Relaxed structures from a DFT study of the reaction SiHCl3(g) + H* → SiHCl2* + HCl(g) (exchange with a surface group; the two bonds swap partners) at a surface Si atom on H-covered Si(110)

They can include metastable forms and reference structures, such as a clean host or a free molecule. Learned potentials proposed many of the starting structures, and made any amorphous part.

A slab (Cl3H25Si61), relaxed in r2SCAN+rVV10 with the first 24 atoms held:
89
Lattice="11.5311 0 0 0 10.8716 0 0 0 27.5" pbc="T T F"
H 0 0.499 6
H 3.844 0.499 6
H 7.687 0.499 6
H 1.922 3.578 6
H 5.766 3.578 6
H 9.609 3.578 6
H 0 5.934 6
H 3.844 5.934 6
H 7.687 5.934 6
H 1.922 9.014 6
H 5.766 9.014 6
H 9.609 9.014 6
Si 0 1.359 7.217
Si 3.844 1.359 7.217
Si 7.687 1.359 7.217
Si 1.922 2.718 7.217
Si 5.766 2.718 7.217
Si 9.609 2.718 7.217
Si 0 6.795 7.217
Si 3.844 6.795 7.217
Si 7.687 6.795 7.217
Si 1.922 8.154 7.217
Si 5.766 8.154 7.217
Si 9.609 8.154 7.217
Si 0.001 -0.001 9.13
Si 3.843 -0.001 9.13
Si 7.688 -0.001 9.131
Si 1.922 4.077 9.131
Si 5.765 4.076 9.13
Si 9.61 4.076 9.13
Si 0 5.435 9.13
Si 3.844 5.435 9.13
Si 7.688 5.433 9.125
Si 1.922 9.513 9.13
Si 5.765 9.514 9.13
Si 9.61 9.514 9.13
Si 0.001 1.356 11.05
Si 3.844 1.356 11.05
Si 1.922 2.716 11.05
Si 5.766 2.715 11.048
Si 9.61 2.715 11.048
Si 0.001 6.797 11.048
Si 3.844 6.797 11.048
Si 7.688 6.798 11.036
Si 1.922 8.155 11.049
Si 7.688 1.356 11.053
Si 5.766 8.156 11.05
Si 9.61 8.156 11.05
Si 7.688 5.435 12.945
Si 7.688 0 12.978
Si 1.923 4.077 12.968
Si 5.766 4.078 12.962
Si 9.611 4.078 12.963
Si 0.002 5.437 12.967
Si 3.844 5.437 12.966
Si 1.923 9.513 12.971
Si 5.767 9.508 12.978
Si 9.609 9.508 12.977
Si -0.001 10.87 12.972
Si 3.846 10.87 12.972
Si 0 1.371 14.88
Si 3.846 1.371 14.88
Si 7.688 1.377 14.886
Si 1.923 2.712 14.88
Si 5.765 2.718 14.877
Si 9.612 2.718 14.878
Si 0.004 6.797 14.883
Si 3.842 6.797 14.882
Si 7.688 6.793 14.854
Si 1.923 8.143 14.881
Si 5.767 8.134 14.889
Si 9.61 8.134 14.888
H 7.689 5.866 16.024
H 3.851 0.5 16.096
H 7.687 0.51 16.104
H 11.526 0.5 16.096
H 1.923 3.586 16.093
H 5.756 3.6 16.086
H 9.621 3.6 16.087
H 0.013 5.915 16.09
H 3.832 5.915 16.089
H 1.923 9.018 16.094
H 5.779 9.006 16.103
H 9.597 9.006 16.102
H 7.688 4.116 17.896
Cl 6.019 6.362 18.58
Cl 9.346 6.368 18.585
Si 7.684 5.228 18.853
Cl 7.683 4.488 20.742

A slab (Cl3H25Si61), relaxed in r2SCAN+rVV10 with the first 24 atoms held:
89
Lattice="11.5311 0 0 0 10.8716 0 0 0 27.5" pbc="T T F"
H 0 0.499 6
H 3.844 0.499 6
H 7.687 0.499 6
H 1.922 3.578 6
H 5.766 3.578 6
H 9.609 3.578 6
H 0 5.934 6
H 3.844 5.934 6
H 7.687 5.934 6
H 1.922 9.014 6
H 5.766 9.014 6
H 9.609 9.014 6
Si 0 1.359 7.217
Si 3.844 1.359 7.217
Si 7.687 1.359 7.217
Si 1.922 2.718 7.217
Si 5.766 2.718 7.217
Si 9.609 2.718 7.217
Si 0 6.795 7.217
Si 3.844 6.795 7.217
Si 7.687 6.795 7.217
Si 1.922 8.154 7.217
Si 5.766 8.154 7.217
Si 9.609 8.154 7.217
Si 0.002 0 9.131
Si 3.844 0 9.13
Si 1.922 4.078 9.129
Si 5.767 4.078 9.127
Si 9.61 4.077 9.133
Si 0.001 5.435 9.131
Si 3.845 5.437 9.131
Si 7.688 5.435 9.129
Si 1.922 9.512 9.131
Si 5.767 9.513 9.131
Si 9.611 9.513 9.13
Si 7.688 10.87 9.13
Si 7.689 1.358 11.049
Si 1.924 2.719 11.05
Si 5.766 2.716 11.042
Si 7.689 6.797 11.048
Si 0.003 1.358 11.05
Si 3.845 1.357 11.05
Si 9.612 2.717 11.05
Si 0.002 6.795 11.051
Si 3.845 6.797 11.05
Si 1.924 8.155 11.052
Si 5.767 8.156 11.052
Si 9.612 8.156 11.05
Si 0.002 0.001 12.974
Si 3.846 0.005 12.976
Si 7.688 0.001 12.972
Si 1.924 4.074 12.969
Si 5.768 4.078 12.954
Si 9.611 4.078 12.971
Si 0.003 5.436 12.971
Si 3.845 5.436 12.97
Si 7.69 5.439 12.964
Si 1.926 9.513 12.975
Si 5.767 9.512 12.976
Si 9.612 9.514 12.971
Si 0 1.369 14.885
Si 3.844 1.373 14.89
Si 7.687 1.372 14.883
Si 1.92 2.713 14.885
Si 5.766 2.716 14.864
Si 9.61 2.713 14.885
Si 0.004 6.803 14.883
Si 3.848 6.796 14.888
Si 7.693 6.801 14.878
Si 1.928 8.144 14.886
Si 5.769 8.14 14.887
Si 9.613 8.145 14.881
H 5.774 3.628 16.05
H 0 0.493 16.097
H 3.854 0.491 16.097
H 7.681 0.496 16.095
H 1.912 3.6 16.088
H 9.608 3.588 16.098
H 0.002 5.928 16.095
H 3.844 5.917 16.098
H 7.702 5.917 16.083
H 1.929 9.017 16.099
H 5.775 9.015 16.1
H 9.609 9.019 16.094
H 6.602 2.253 18.163
Cl 3.823 2.882 18.553
Cl 6.317 5.068 18.714
Si 5.787 3.129 19.011
Cl 6.087 2.643 20.959

A slab (Cl2H24Si61), relaxed in r2SCAN+rVV10 with the first 24 atoms held:
87
Lattice="11.5311 0 0 0 10.8716 0 0 0 27.5" pbc="T T F"
H 0 0.499 6
H 3.844 0.499 6
H 7.687 0.499 6
H 1.922 3.578 6
H 5.766 3.578 6
H 9.609 3.578 6
H 0 5.934 6
H 3.844 5.934 6
H 7.687 5.934 6
H 1.922 9.014 6
H 5.766 9.014 6
H 9.609 9.014 6
Si 0 1.359 7.217
Si 3.844 1.359 7.217
Si 7.687 1.359 7.217
Si 1.922 2.718 7.217
Si 5.766 2.718 7.217
Si 9.609 2.718 7.217
Si 0 6.795 7.217
Si 3.844 6.795 7.217
Si 7.687 6.795 7.217
Si 1.922 8.154 7.217
Si 5.766 8.154 7.217
Si 9.609 8.154 7.217
Si 3.846 0.001 9.125
Si 7.685 0.003 9.13
Si 1.923 4.08 9.125
Si 5.766 4.072 9.146
Si 9.609 4.077 9.13
Si -0.001 5.432 9.126
Si 3.848 5.434 9.13
Si 7.686 5.431 9.124
Si 1.923 9.511 9.131
Si 5.767 9.512 9.13
Si 9.607 9.514 9.129
Si 0.002 10.87 9.129
Si 0.004 1.366 11.04
Si 3.846 1.364 11.038
Si 7.687 1.366 11.049
Si 1.925 2.725 11.044
Si 9.611 2.721 11.049
Si 7.685 6.787 11.041
Si 11.528 6.788 11.045
Si 1.92 8.142 11.045
Si 5.768 8.149 11.045
Si 9.608 8.149 11.043
Si 5.766 2.726 11.09
Si 3.848 6.789 11.052
Si 9.618 9.522 12.95
Si 3.837 10.852 12.93
Si 0.004 0.006 12.955
Si 7.69 -0.001 12.957
Si 1.921 4.078 12.966
Si 5.764 4.086 13.038
Si 9.608 4.076 12.973
Si 3.841 5.441 12.985
Si 7.692 5.443 12.969
Si 11.529 5.437 12.97
Si 1.915 9.502 12.959
Si 5.769 9.51 12.961
Si 3.821 1.322 14.84
Si 7.698 1.337 14.885
Si 11.526 1.362 14.873
Si 1.919 2.697 14.862
Si 5.758 2.659 14.94
Si 9.603 2.706 14.883
Si 0.005 6.81 14.877
Si 3.851 6.822 14.885
Si 7.715 6.838 14.852
Si 1.924 8.155 14.884
Si 5.778 8.158 14.881
Si 9.63 8.174 14.863
H 3.781 0.425 16.031
H 7.757 5.956 16.048
H 7.724 0.442 16.079
H 0.003 0.483 16.081
H 1.929 3.567 16.077
H 9.602 3.579 16.097
H 3.852 5.944 16.097
H 11.523 5.941 16.092
H 1.916 9.036 16.09
H 5.783 9.039 16.089
H 9.626 9.047 16.077
Si 5.443 3.316 17.184
H 4.088 3.844 17.445
Cl 6.762 4.616 18.068
Cl 5.596 1.548 18.233
